Relaxed structures: Cu(111) on K-ended KMgF3(001) (cubic perovskite structure)

The metal film is strained to fit the substrate, and the learned potential PET-MAD placed it. DFT then relaxed the substrate's upper half and the film's two nearest planes, with the rest of the film rigid.

The substrate's slab alone (45 F, 15 K and 15 Mg atoms), relaxed in r2SCAN+rVV10:
75
Lattice="3.9621 7.9243 0 -7.9243 3.9621 0 0 0 30.4135" pbc="T T F"
F -3.962 1.981 5.501
F 0 1.981 5.501
F -5.943 3.962 5.5
F -1.981 3.962 5.5
F 1.981 3.962 5.5
F -3.962 5.943 5.501
F 0 5.943 5.501
F -1.981 7.924 5.5
F 1.981 7.924 5.5
F -3.962 9.905 5.501
Mg -1.981 1.981 5.614
Mg -5.943 5.943 5.614
Mg -1.981 5.943 5.614
Mg 1.981 5.943 5.614
Mg -1.981 9.905 5.614
K 0 0 7.5
F -1.981 1.981 7.549
K -3.962 3.962 7.5
K 0 3.962 7.5
F -5.943 5.943 7.549
F -1.981 5.943 7.549
F 1.981 5.943 7.549
K -3.962 7.924 7.5
K 0 7.924 7.5
F -1.981 9.905 7.549
F -3.962 1.981 9.528
Mg -1.981 1.981 9.528
F 0 1.981 9.528
F -5.943 3.962 9.528
F -1.981 3.962 9.528
F 1.981 3.962 9.528
Mg -5.943 5.943 9.528
F -3.962 5.943 9.528
Mg -1.981 5.943 9.528
F 0 5.943 9.528
Mg 1.981 5.943 9.528
F -1.981 7.924 9.528
F 1.981 7.924 9.528
F -3.962 9.905 9.528
Mg -1.981 9.905 9.528
K 0 0 11.509
F -1.981 1.981 11.509
K -3.962 3.962 11.509
K 0 3.962 11.509
F -5.943 5.943 11.509
F -1.981 5.943 11.509
F 1.981 5.943 11.509
K -3.962 7.924 11.509
K 0 7.924 11.509
F -1.981 9.905 11.509
F -3.962 1.981 13.48
Mg -1.981 1.981 13.509
F 0 1.981 13.48
F -5.943 3.962 13.48
F -1.981 3.962 13.48
F 1.981 3.962 13.48
Mg -5.943 5.943 13.509
F -3.962 5.943 13.48
Mg -1.981 5.943 13.509
F 0 5.943 13.48
Mg 1.981 5.943 13.509
F -1.981 7.924 13.48
F 1.981 7.924 13.48
F -3.962 9.905 13.48
Mg -1.981 9.905 13.509
K 0 0 15.407
K -3.962 3.962 15.407
K 0.001 3.962 15.407
K -3.962 7.924 15.407
K 0 7.924 15.407
F -1.981 1.981 15.475
F -5.943 5.943 15.475
F -1.981 5.943 15.475
F 1.981 5.943 15.475
F -1.981 9.905 15.475

The strained film alone (60 Cu atoms), relaxed in r2SCAN+rVV10:
60
Lattice="3.9621 7.9243 0 -7.9243 3.9621 0 0 0 30.4135" pbc="T T F"
Cu -3.082 1.95 17.712
Cu -0.705 2.743 17.712
Cu -4.931 3.535 17.712
Cu 1.672 3.535 17.712
Cu -2.554 4.327 17.712
Cu -6.78 5.12 17.712
Cu -0.177 5.12 17.712
Cu -4.403 5.912 17.712
Cu 2.201 5.912 17.712
Cu -2.026 6.705 17.712
Cu 0.352 7.497 17.712
Cu -3.875 8.29 17.712
Cu 2.729 8.289 17.712
Cu -1.497 9.082 17.712
Cu -3.346 10.667 17.712
Cu -0.257 1.398 19.791
Cu -2.106 2.983 19.791
Cu -6.332 3.775 19.791
Cu 0.271 3.775 19.791
Cu -3.955 4.567 19.791
Cu -1.578 5.36 19.791
Cu -5.804 6.152 19.791
Cu 0.8 6.152 19.791
Cu -3.427 6.945 19.791
Cu 3.177 6.945 19.791
Cu -1.049 7.737 19.791
Cu -5.276 8.53 19.791
Cu 1.328 8.53 19.791
Cu -2.898 9.322 19.791
Cu -0.521 10.114 19.791
Cu -1.659 1.642 21.873
Cu 0.719 2.435 21.873
Cu -3.508 3.227 21.873
Cu -7.734 4.019 21.873
Cu -1.13 4.019 21.873
Cu -5.357 4.812 21.873
Cu 1.247 4.812 21.873
Cu -2.979 5.604 21.873
Cu -0.602 6.397 21.873
Cu -4.828 7.189 21.873
Cu 1.775 7.189 21.873
Cu -2.451 7.981 21.873
Cu -0.074 8.774 21.873
Cu -4.3 9.566 21.873
Cu -1.923 10.359 21.873
Cu -3.067 1.906 23.929
Cu -0.69 2.699 23.929
Cu -4.916 3.491 23.929
Cu 1.687 3.491 23.929
Cu -2.539 4.284 23.929
Cu -6.765 5.076 23.929
Cu -0.162 5.076 23.929
Cu -4.388 5.868 23.929
Cu 2.215 5.868 23.929
Cu -2.011 6.661 23.929
Cu 0.366 7.453 23.929
Cu -3.86 8.246 23.929
Cu 2.744 8.246 23.929
Cu -1.483 9.038 23.929
Cu -3.332 10.623 23.929
